Relaxed surfaces of Ba3Sr6Mg6Cu6P8As4 (C2/m)

Miller indices refer to the conventional cell with roughly a = 7.4 Å, b = 12.8 Å, c = 16.1 Å, beta = 90.0°. A slab's termination, or an adsorbate's site, needn't be the most stable one. Unless it was free, the lattice is the bulk crystal's, which may come from another functional.

A (001) slab (4 As, 3 Ba, 6 Cu, 6 Mg, 8 P and 6 Sr atoms), relaxed in r2SCAN:
33
Lattice="7.3724 0 0 3.6862 6.3884 0 0 0 30.1145" pbc="T T F"
Mg 4.877 0 8.033
Mg 1.265 2.062 8.032
Mg 4.951 4.327 8.032
As 6.139 2.157 8.631
As 2.453 4.231 8.631
P 2.498 0 8.73
Ba 0.008 0 10.781
Sr 3.69 2.125 10.768
Sr 7.376 4.264 10.768
Cu 2.501 0 12.91
P 4.875 0 12.913
P 1.258 2.17 12.912
Cu 6.131 2.163 12.907
Cu 2.445 4.225 12.907
P 4.944 4.218 12.912
Ba 0.006 0 15.057
Sr 3.692 2.13 15.057
Sr 7.378 4.259 15.057
P 2.51 0 17.202
Cu 4.883 0 17.204
Cu 1.253 2.163 17.208
P 6.127 2.17 17.203
P 2.44 4.218 17.203
Cu 4.939 4.225 17.208
Ba 0.004 0 19.333
Sr 3.694 2.125 19.347
Sr 7.38 4.264 19.347
P 4.886 0 21.384
As 1.245 2.157 21.484
As 4.932 4.231 21.484
Mg 2.507 0 22.082
Mg 6.119 2.062 22.083
Mg 9.805 4.327 22.083

A (134) slab (16 As, 12 Ba, 24 Cu, 24 Mg, 32 P and 24 Sr atoms), relaxed in r2SCAN with the first 66 atoms held:
132
Lattice="12.7712 0 0 -0.0176 21.9053 0 0 0 25.2632" pbc="T T F"
As -0.013 19.923 10.628
P 4.221 19.871 10.627
Cu 2.157 3.555 10.741
Cu 6.382 3.593 10.699
As 8.519 19.902 10.652
Cu 10.602 3.562 10.751
P 4.212 9.217 10.913
P 8.549 9.212 10.913
P -0.008 9.262 10.858
Mg 10.629 18.441 11.027
Mg 2.145 18.477 10.98
Mg 6.336 18.483 10.981
Sr 2.145 0.32 11.109
Ba 6.362 0.336 11.126
Sr 10.641 0.341 11.086
Ba -0.005 5.988 11.268
Sr 4.254 5.985 11.271
Sr 8.507 5.99 11.265
Ba 6.399 11.64 11.41
Sr 10.616 11.655 11.427
Sr 2.12 11.634 11.45
Mg 2.114 15.44 11.509
P 4.212 2.764 11.623
P 8.549 2.758 11.623
Mg 6.407 15.398 11.555
Mg 10.598 15.404 11.556
P -0.002 2.714 11.678
Cu 2.159 8.413 11.785
Cu 6.379 8.383 11.837
Cu 10.604 8.421 11.795
As 4.224 13.979 11.884
P 8.522 14.01 11.909
As 12.757 13.958 11.908
Cu 12.769 1.11 13.426
As 2.135 17.419 13.379
As 6.374 17.441 13.355
P 10.609 17.389 13.354
Cu 4.218 1.08 13.478
Cu 8.544 1.072 13.468
P 2.165 6.729 13.64
P 10.599 6.735 13.641
P 6.379 6.78 13.585
Mg 8.533 15.995 13.707
Mg 12.723 16.001 13.708
Mg 4.246 15.959 13.755
Sr 8.515 19.743 13.836
Sr 4.24 19.764 13.813
Ba 12.732 19.759 13.853
Sr 2.123 3.508 13.993
Ba 6.382 3.505 13.995
Sr 10.641 3.503 13.998
Ba 0.015 9.157 14.137
Sr 4.232 9.173 14.155
Sr 8.507 9.152 14.178
Mg 8.502 12.957 14.236
P 2.165 0.276 14.35
Mg 0.024 12.915 14.282
Mg 4.214 12.921 14.283
P 6.385 0.231 14.405
P 10.599 0.282 14.35
Cu 4.22 5.938 14.523
Cu 8.546 5.931 14.513
Cu -0.004 5.901 14.564
P 2.138 11.528 14.636
As 6.373 11.475 14.635
As 10.612 11.497 14.611
As 6.393 0.608 7.83
As 2.15 0.568 7.926
P 10.613 0.629 8.026
Ba 12.753 2.793 8.019
Sr 4.266 2.719 8.309
Sr 8.517 2.721 8.327
Cu 4.276 5.72 8.33
Cu 8.484 5.722 8.326
Cu -0.004 5.841 8.3
Mg 8.524 21.24 8.341
P 2.149 11.696 8.436
P 10.611 11.699 8.424
P 6.375 11.77 8.35
Ba 0.009 13.996 8.391
Mg 4.267 21.178 8.375
Mg 12.698 21.255 8.361
Ba 6.378 8.626 8.518
Sr 2.119 8.663 8.715
Sr 10.64 8.662 8.718
Sr 4.243 13.992 8.654
Sr 8.496 13.985 8.671
P 6.38 5.22 8.925
P 2.15 5.352 8.864
P 10.611 5.356 8.86
As 6.36 16.446 9.045
Mg 0.02 17.77 9.036
Mg 4.213 17.77 9.044
Mg 8.493 17.787 9.022
Cu -0.008 10.916 9.121
Cu 4.248 10.928 9.083
Cu 8.511 10.931 9.062
P 2.127 16.503 9.131
As 10.624 16.465 9.062
P 4.232 14.896 16.132
Cu 6.367 20.483 16.142
Mg 2.146 13.628 16.219
Mg 6.34 13.628 16.227
Mg 10.638 13.611 16.242
As 8.507 14.934 16.201
As 0 14.953 16.219
Cu 2.112 20.47 16.18
Cu 10.62 20.468 16.201
P -0.003 4.274 16.338
P 4.227 4.141 16.399
P 8.537 4.137 16.403
Sr 4.259 0.83 16.548
Sr 8.508 0.831 16.545
Sr 2.116 17.407 16.609
Sr 10.635 17.414 16.592
Ba -0.001 0.867 16.745
P 4.21 19.703 16.827
P 8.519 19.699 16.84
Cu 2.101 3.773 16.933
Cu 10.665 3.771 16.937
Sr 10.631 6.772 16.936
Mg 6.433 10.144 16.902
Mg 2.093 10.22 16.889
Mg 10.607 10.158 16.922
Ba 6.35 17.402 16.872
P -0.015 19.629 16.913
Cu 6.381 3.652 16.964
Sr 2.111 6.774 16.955
Ba 6.396 6.701 17.244
P 8.535 8.864 17.237
As 4.227 8.925 17.337
As 12.755 8.885 17.433

A (10-2) slab (16 As, 12 Ba, 24 Cu, 24 Mg, 32 P and 24 Sr atoms), relaxed in r2SCAN with the first 66 atoms held:
132
Lattice="12.7767 0 0 0 21.9129 0 0 0 25.3061" pbc="T T F"
P 6.388 5.437 10.625
As 2.148 5.441 10.679
As 10.629 5.441 10.679
Cu 0 11.056 10.726
Cu 4.226 11.006 10.762
Cu 8.55 11.006 10.762
P 2.173 16.664 10.935
P 6.388 16.713 10.888
P 10.604 16.664 10.935
Mg 0 3.982 11.044
Mg 4.295 4.024 11.006
Mg 8.482 4.024 11.006
Ba 0 7.812 11.119
Sr 4.277 7.77 11.13
Sr 8.5 7.77 11.13
Sr 2.134 13.439 11.291
Ba 6.388 13.439 11.291
Sr 10.643 13.439 11.291
Mg 0 0.983 11.537
Ba 0 19.066 11.462
Sr 4.277 19.107 11.451
Sr 8.5 19.107 11.451
Mg 4.295 0.941 11.575
Mg 8.482 0.941 11.575
P 2.173 10.213 11.646
P 10.604 10.213 11.646
P 6.388 10.165 11.693
Cu 4.226 15.872 11.819
Cu 8.55 15.872 11.819
Cu 0 15.822 11.855
As 2.148 21.437 11.902
As 10.629 21.437 11.902
P 6.388 21.441 11.956
P 0 2.954 13.35
As 4.241 2.959 13.404
As 8.536 2.959 13.404
Cu 2.162 8.523 13.487
Cu 10.615 8.523 13.487
Cu 6.388 8.573 13.451
P 0 14.231 13.613
Mg 2.093 1.541 13.731
Mg 10.683 1.541 13.731
P 4.216 14.182 13.66
P 8.561 14.182 13.66
Mg 6.388 1.5 13.769
Ba 6.388 5.33 13.844
Sr 2.111 5.288 13.855
Sr 10.665 5.288 13.855
Ba 0 10.956 14.016
Sr 4.255 10.956 14.016
Sr 8.522 10.956 14.016
Sr 2.111 16.625 14.176
Ba 6.388 16.583 14.187
Sr 10.665 16.625 14.176
Mg 2.093 20.372 14.3
Mg 6.388 20.413 14.262
Mg 10.683 20.372 14.3
P 0 7.682 14.418
P 4.216 7.731 14.371
P 8.561 7.731 14.371
Cu 2.162 13.389 14.544
Cu 10.615 13.389 14.544
Cu 6.388 13.339 14.58
As 4.241 18.954 14.627
As 8.536 18.954 14.627
P 0 18.959 14.681
As 4.218 8.021 7.949
As 8.559 8.021 7.949
P 0 8.098 7.945
Ba 6.388 10.243 8.027
Sr 2.099 10.166 8.34
Sr 10.678 10.166 8.34
Cu 6.388 13.287 8.325
Mg 2.054 6.77 8.362
Mg 6.388 6.754 8.418
Mg 10.723 6.77 8.362
Cu 2.107 13.17 8.352
Cu 10.669 13.17 8.352
P 4.229 19.143 8.447
P 8.548 19.143 8.447
P 0 19.225 8.395
Ba 6.388 21.434 8.407
Ba 0 16.085 8.539
Sr 4.264 16.111 8.743
Sr 8.513 16.111 8.743
Sr 2.105 21.445 8.679
Sr 10.672 21.445 8.679
P 0 12.673 8.945
P 4.234 12.798 8.885
P 8.543 12.798 8.885
Mg 6.388 3.365 9.015
As 4.253 2.011 9.075
As 8.524 2.011 9.075
Mg 2.097 3.29 9.081
Mg 10.68 3.29 9.081
Cu 2.135 18.379 9.108
Cu 6.388 18.36 9.136
Cu 10.642 18.379 9.108
P 0 2.015 9.152
As 2.136 0.471 16.231
P 6.388 0.468 16.155
As 10.641 0.471 16.231
Cu 0 6.035 16.17
Cu 4.254 6.016 16.198
Cu 8.523 6.016 16.198
Mg 4.291 21.105 16.226
Mg 8.485 21.105 16.226
Mg 0 21.03 16.291
P 2.155 11.597 16.421
P 10.622 11.597 16.421
P 6.388 11.722 16.362
Sr 4.283 2.95 16.628
Sr 8.493 2.95 16.628
Sr 2.125 8.284 16.563
Sr 10.652 8.284 16.563
Ba 6.388 8.311 16.767
Ba 0 2.961 16.899
P 6.388 5.17 16.911
P 2.159 5.252 16.859
P 10.617 5.252 16.859
Mg 0 17.641 16.888
Mg 4.334 17.625 16.944
Mg 8.443 17.625 16.944
Cu 0 11.108 16.981
Cu 4.281 11.226 16.954
Cu 8.496 11.226 16.954
Sr 4.289 14.229 16.966
Sr 8.487 14.229 16.966
Ba 0 14.153 17.279
P 6.388 16.297 17.361
As 2.171 16.374 17.357
As 10.606 16.374 17.357
